Relaxed surfaces of ScPtZn (Cmcm)

Miller indices refer to the conventional cell with roughly a = 4.2 Å, b = 9.2 Å, c = 5.2 Å. A slab's termination, or an adsorbate's site, needn't be the most stable one. Unless it was free, the lattice is the bulk crystal's, which may come from another functional.

A (130) slab (10 Pt, 10 Sc and 10 Zn atoms), relaxed in r2SCAN:
30
Lattice="5.2411 0 0 0 7.852 0 0 0 25.8898" pbc="T T F"
Pt 1.31 4.614 7.673
Sc 1.31 1.847 7.756
Zn 2.655 6.874 7.893
Zn 5.207 6.874 7.893
Sc 3.931 4.003 8.314
Pt 3.931 1.233 8.477
Pt 1.31 0.163 9.953
Sc 1.31 5.253 10.147
Zn 2.622 2.4 10.443
Zn 5.24 2.4 10.443
Sc 3.931 7.389 10.779
Pt 3.931 4.626 10.953
Pt 1.31 3.539 12.463
Sc 1.31 0.785 12.619
Zn 0 5.796 12.945
Zn 2.621 5.796 12.945
Sc 3.931 2.956 13.271
Pt 3.931 0.202 13.427
Pt 1.31 6.966 14.937
Sc 1.31 4.204 15.11
Zn 0.001 1.34 15.446
Zn 2.619 1.34 15.446
Sc 3.931 6.34 15.743
Pt 3.931 3.577 15.936
Pt 1.31 2.507 17.412
Sc 1.31 7.59 17.576
Zn 0.035 4.719 17.997
Zn 2.586 4.719 17.997
Sc 3.931 1.894 18.134
Pt 3.931 6.978 18.217

A (010) slab (6 Pt, 6 Sc and 6 Zn atoms), relaxed in r2SCAN with the first 6 atoms held:
18
Lattice="4.2263 0 0 0 5.2411 0 0 0 27.8836" pbc="T T F"
Zn 2.113 0 12.083
Zn 2.113 2.621 12.083
Pt 0 3.931 12.999
Sc 0 1.31 14.033
Sc 2.113 3.931 14.767
Pt 2.113 1.31 15.8
Zn 0 0.046 7.603
Zn 0 2.575 7.603
Pt 2.113 3.931 8.369
Sc 2.113 1.31 9.372
Sc 0 3.931 10.149
Pt 0 1.31 11.138
Zn 0 2.632 16.68
Zn 0 5.23 16.68
Pt 2.113 3.931 17.684
Sc 2.113 1.31 18.649
Sc 0 3.931 19.344
Pt 0 1.31 20.208

A (021) slab (20 Pt, 20 Sc and 20 Zn atoms), relaxed in r2SCAN:
60
Lattice="7.3076 0 0 -2.4442 8.0914 0 0 0 32.2564" pbc="T T F"
Zn 0.157 0.051 7.626
Sc 1.488 2.666 8.213
Sc 0.252 6.686 8.215
Zn 4.236 3.492 9.042
Pt 6.315 1.881 9.059
Pt 5.079 5.98 9.066
Zn 2.909 7.497 9.075
Pt 3.253 0.997 9.342
Pt 2.017 5.013 9.353
Sc -0.498 4.261 10.34
Sc 0.746 0.229 10.38
Zn 2.352 2.912 10.939
Zn 1.115 6.967 10.943
Sc 5.088 1.537 11.502
Sc 3.872 5.585 11.51
Pt 2.586 0.784 12.496
Pt 1.357 4.823 12.467
Zn 0.447 2.35 12.696
Zn -0.769 6.383 12.693
Pt 5.613 3.903 12.821
Pt 4.392 7.949 12.832
Sc 3.098 3.153 13.809
Sc 1.879 7.182 13.812
Zn 5.882 1.779 14.396
Zn 4.661 5.821 14.396
Sc 1.349 0.409 14.984
Sc 0.132 4.454 14.984
Pt 4.91 3.689 15.954
Pt 3.685 7.736 15.952
Zn 3.994 1.206 16.123
Zn 2.775 5.253 16.133
Pt 1.859 2.77 16.302
Pt 0.64 6.815 16.304
Sc 6.637 2.006 17.272
Sc 5.42 6.051 17.272
Zn 2.109 0.639 17.861
Zn 0.887 4.681 17.86
Sc 3.671 3.307 18.448
Sc 2.446 7.369 18.445
Pt 1.156 2.556 19.435
Pt -0.067 6.602 19.425
Zn 0.23 0.077 19.564
Zn -0.985 4.11 19.56
Pt 5.412 1.637 19.79
Pt 4.184 5.675 19.76
Sc 2.897 0.874 20.746
Sc 1.681 4.922 20.754
Zn 4.417 3.547 21.318
Zn 3.21 7.584 21.313
Sc -0.04 2.199 21.917
Sc -1.284 6.23 21.877
Pt 4.753 1.447 22.904
Pt 3.517 5.463 22.914
Pt 1.69 0.48 23.191
Zn 2.533 2.968 23.215
Pt 0.454 4.578 23.197
Zn 1.416 7.054 23.181
Sc 5.281 3.794 24.044
Sc 4.074 7.865 24.042
Zn -0.696 6.409 24.631

A (001) slab (12 Pt, 12 Sc and 12 Zn atoms), relaxed in r2SCAN:
36
Lattice="4.2263 0 0 0 9.2664 0 0 0 30.6232" pbc="T T F"
Zn 0 0.099 7.568
Pt 2.113 0.943 8.791
Sc 0 2.744 8.818
Sc 2.113 7.389 8.794
Pt 0 5.7 8.936
Zn 2.113 4.59 9.937
Zn 0 0.068 10.155
Sc 2.113 1.949 11.411
Pt 0 3.689 11.36
Sc 0 6.577 11.402
Pt 2.113 8.343 11.374
Zn 2.113 4.627 12.659
Zn 0 9.231 12.741
Pt 2.113 0.921 14.013
Sc 0 2.686 14
Pt 0 5.551 13.989
Sc 2.113 7.325 14.011
Zn 0 0.007 15.341
Zn 2.113 4.626 15.283
Sc 2.113 1.947 16.624
Pt 0 3.712 16.61
Sc 0 6.574 16.612
Pt 2.113 8.348 16.634
Zn 2.113 4.668 17.882
Zn 0 0.006 17.964
Sc 0 2.684 19.212
Pt 0 5.557 19.25
Sc 2.113 7.323 19.221
Pt 2.113 0.944 19.263
Zn 2.113 4.565 20.469
Zn 0 0.044 20.686
Pt 2.113 8.2 21.687
Sc 2.113 1.889 21.806
Pt 0 3.691 21.832
Sc 0 6.511 21.829
Zn 2.113 4.534 23.056
